Relaxed crystal structures

Sr32V7WN32 (P1), relaxed in r2SCAN:
{"group": "P1", "cell": {"a": 11.474, "b": 12.563, "c": 11.748, "alpha": 117.04, "beta": 64.01, "gamma": 97.68}, "sites": [["Sr", "1a", 0.0094, 0.3554, 0.8096], ["Sr", "1a", 0.4909, 0.6443, 0.6914], ["Sr", "1a", 0.852, 0.5854, 0.8111], ["Sr", "1a", 0.6579, 0.4167, 0.6909], ["Sr", "1a", 0.2317, 0.5061, 0.5959], ["Sr", "1a", 0.2584, 0.5036, 0.9129], ["Sr", "1a", 0.2295, 0.2, 0.8351], ["Sr", "1a", 0.2695, 0.7976, 0.6724], ["Sr", "1a", 0.761, 0.8542, 0.5562], ["Sr", "1a", 0.2362, 0.1341, 0.4362], ["Sr", "1a", 0.6057, 0.0771, 0.5562], ["Sr", "1a", 0.404, 0.9136, 0.4389], ["Sr", "1a", 0.9804, -0.0002, 0.3479], ["Sr", "1a", 0.0141, 0.9965, 0.6531], ["Sr", "1a", 0.9829, 0.7036, 0.5785], ["Sr", "1a", 0.0191, 0.2948, 0.4222], ["Sr", "1a", 0.5135, 0.3595, 0.3017], ["Sr", "1a", 0.9878, 0.645, 0.1963], ["Sr", "1a", 0.3498, 0.5846, 0.3085], ["Sr", "1a", 0.1525, 0.4157, 0.1919], ["Sr", "1a", 0.737, 0.5049, 0.0973], ["Sr", "1a", 0.7689, 0.4947, 0.4016], ["Sr", "1a", 0.7385, 0.1989, 0.3203], ["Sr", "1a", 0.7698, 0.7978, 0.174], ["Sr", "1a", 0.2619, 0.8577, 0.0593], ["Sr", "1a", 0.7421, 0.1412, 0.9449], ["Sr", "1a", 0.0972, 0.083, 0.0628], ["Sr", "1a", 0.901, 0.9146, 0.9413], ["Sr", "1a", 0.4873, 0.0017, 0.8472], ["Sr", "1a", 0.5203, 0.9964, 0.1488], ["Sr", "1a", 0.4836, 0.7037, 0.0778], ["Sr", "1a", 0.5213, 0.2941, 0.9236], ["W", "1a", 0.4333, 0.2891, 0.5829], ["V", "1a", 0.0697, 0.7092, 0.9158], ["V", "1a", 0.1852, 0.7899, 0.3338], ["V", "1a", 0.817, 0.2098, 0.6676], ["V", "1a", 0.9365, 0.2914, 0.083], ["V", "1a", 0.5662, 0.707, 0.4169], ["V", "1a", 0.6856, 0.7875, 0.8317], ["V", "1a", 0.3168, 0.2097, 0.1666], ["N", "1a", 0.9787, 0.1429, 0.9337], ["N", "1a", 0.5244, 0.8551, 0.5674], ["N", "1a", 0.2578, 0.3379, 0.6504], ["N", "1a", 0.2424, 0.6639, 0.8466], ["N", "1a", 0.4547, 0.2865, 0.7308], ["N", "1a", 0.0482, 0.7103, 0.7709], ["N", "1a", 0.0563, 0.3918, 0.0259], ["N", "1a", 0.446, 0.6061, 0.4733], ["N", "1a", 0.7261, 0.6382, 0.683], ["N", "1a", 0.2757, 0.3587, 0.3154], ["N", "1a", 0.0132, 0.8355, 0.4041], ["N", "1a", 0.99, 0.1639, 0.5973], ["N", "1a", 0.207, 0.786, 0.4767], ["N", "1a", 0.795, 0.2128, 0.5247], ["N", "1a", 0.8045, 0.8887, 0.7746], ["N", "1a", 0.1993, 0.1074, 0.223], ["N", "1a", 0.4743, 0.1354, 0.432], ["N", "1a", 0.0292, 0.8577, 0.0634], ["N", "1a", 0.7652, 0.3379, 0.1496], ["N", "1a", 0.7376, 0.6598, 0.3497], ["N", "1a", 0.9558, 0.2886, 0.2282], ["N", "1a", 0.5472, 0.7103, 0.2721], ["N", "1a", 0.557, 0.3904, 0.5219], ["N", "1a", 0.9527, 0.6069, 0.9731], ["N", "1a", 0.2261, 0.6416, 0.1829], ["N", "1a", 0.7758, 0.3594, 0.8157], ["N", "1a", 0.5129, 0.8348, 0.9018], ["N", "1a", 0.4894, 0.1653, 0.0965], ["N", "1a", 0.7065, 0.7845, 0.9751], ["N", "1a", 0.2954, 0.2123, 0.0229], ["N", "1a", 0.3031, 0.8922, 0.2778], ["N", "1a", 0.699, 0.1083, 0.7251]]}

Sr32HfV7N32 (P1), relaxed in HSEsol:
{"group": "P1", "cell": {"a": 11.354, "b": 12.414, "c": 11.636, "alpha": 117.08, "beta": 63.95, "gamma": 97.69}, "sites": [["Sr", "1a", 0.0094, 0.3554, 0.8096], ["Sr", "1a", 0.4951, 0.6417, 0.6897], ["Sr", "1a", 0.8476, 0.5904, 0.8145], ["Sr", "1a", 0.66, 0.4159, 0.69], ["Sr", "1a", 0.2284, 0.5088, 0.5982], ["Sr", "1a", 0.258, 0.5005, 0.9061], ["Sr", "1a", 0.234, 0.2043, 0.8365], ["Sr", "1a", 0.272, 0.7988, 0.6728], ["Sr", "1a", 0.7603, 0.8583, 0.565], ["Sr", "1a", 0.2364, 0.1413, 0.4422], ["Sr", "1a", 0.5989, 0.0831, 0.5628], ["Sr", "1a", 0.4009, 0.919, 0.4408], ["Sr", "1a", 0.9924, 0.0026, 0.3472], ["Sr", "1a", 0.017, 0.9967, 0.6551], ["Sr", "1a", 0.9819, 0.7063, 0.5818], ["Sr", "1a", 0.0208, 0.2985, 0.4235], ["Sr", "1a", 0.5161, 0.3671, 0.3084], ["Sr", "1a", 0.9896, 0.6448, 0.1938], ["Sr", "1a", 0.3502, 0.5884, 0.3111], ["Sr", "1a", 0.1545, 0.4179, 0.1922], ["Sr", "1a", 0.7398, 0.5061, 0.0975], ["Sr", "1a", 0.7732, 0.499, 0.4021], ["Sr", "1a", 0.7384, 0.2049, 0.3264], ["Sr", "1a", 0.769, 0.7988, 0.1729], ["Sr", "1a", 0.2633, 0.8587, 0.0566], ["Sr", "1a", 0.742, 0.146, 0.9401], ["Sr", "1a", 0.1014, 0.0872, 0.0644], ["Sr", "1a", 0.9059, 0.9194, 0.9417], ["Sr", "1a", 0.4858, 0.0088, 0.8504], ["Sr", "1a", 0.5093, 1.0019, 0.1576], ["Sr", "1a", 0.4819, 0.7074, 0.0807], ["Sr", "1a", 0.5211, 0.3006, 0.9252], ["Hf", "1a", 0.4363, 0.2902, 0.5793], ["V", "1a", 0.0668, 0.7143, 0.9199], ["V", "1a", 0.1817, 0.791, 0.3355], ["V", "1a", 0.8193, 0.2059, 0.6635], ["V", "1a", 0.9356, 0.2916, 0.0851], ["V", "1a", 0.5689, 0.7144, 0.4168], ["V", "1a", 0.6845, 0.7979, 0.8395], ["V", "1a", 0.32, 0.2136, 0.1694], ["N", "1a", 0.9743, 0.1415, 0.9394], ["N", "1a", 0.5301, 0.8638, 0.5636], ["N", "1a", 0.2449, 0.3451, 0.6537], ["N", "1a", 0.2389, 0.6697, 0.8496], ["N", "1a", 0.4546, 0.2877, 0.7436], ["N", "1a", 0.0446, 0.7185, 0.7777], ["N", "1a", 0.053, 0.3932, 0.0289], ["N", "1a", 0.4493, 0.6148, 0.4752], ["N", "1a", 0.728, 0.6504, 0.6918], ["N", "1a", 0.2784, 0.3632, 0.3147], ["N", "1a", 0.0082, 0.8353, 0.4057], ["N", "1a", 0.99, 0.1597, 0.5974], ["N", "1a", 0.2042, 0.7896, 0.4789], ["N", "1a", 0.8005, 0.2046, 0.516], ["N", "1a", 0.8036, 0.8985, 0.7828], ["N", "1a", 0.2021, 0.1108, 0.2264], ["N", "1a", 0.4887, 0.1192, 0.4127], ["N", "1a", 0.0248, 0.8626, 0.0705], ["N", "1a", 0.7649, 0.338, 0.1507], ["N", "1a", 0.7412, 0.668, 0.3474], ["N", "1a", 0.9574, 0.2903, 0.2294], ["N", "1a", 0.5477, 0.7163, 0.2729], ["N", "1a", 0.577, 0.3989, 0.5148], ["N", "1a", 0.9489, 0.6121, 0.976], ["N", "1a", 0.2238, 0.6425, 0.1869], ["N", "1a", 0.7797, 0.3558, 0.8095], ["N", "1a", 0.5128, 0.8404, 0.9024], ["N", "1a", 0.4932, 0.1694, 0.0987], ["N", "1a", 0.7038, 0.7981, 0.9868], ["N", "1a", 0.2967, 0.2133, 0.0267], ["N", "1a", 0.2963, 0.8933, 0.2782], ["N", "1a", 0.7011, 0.1063, 0.7227]]}
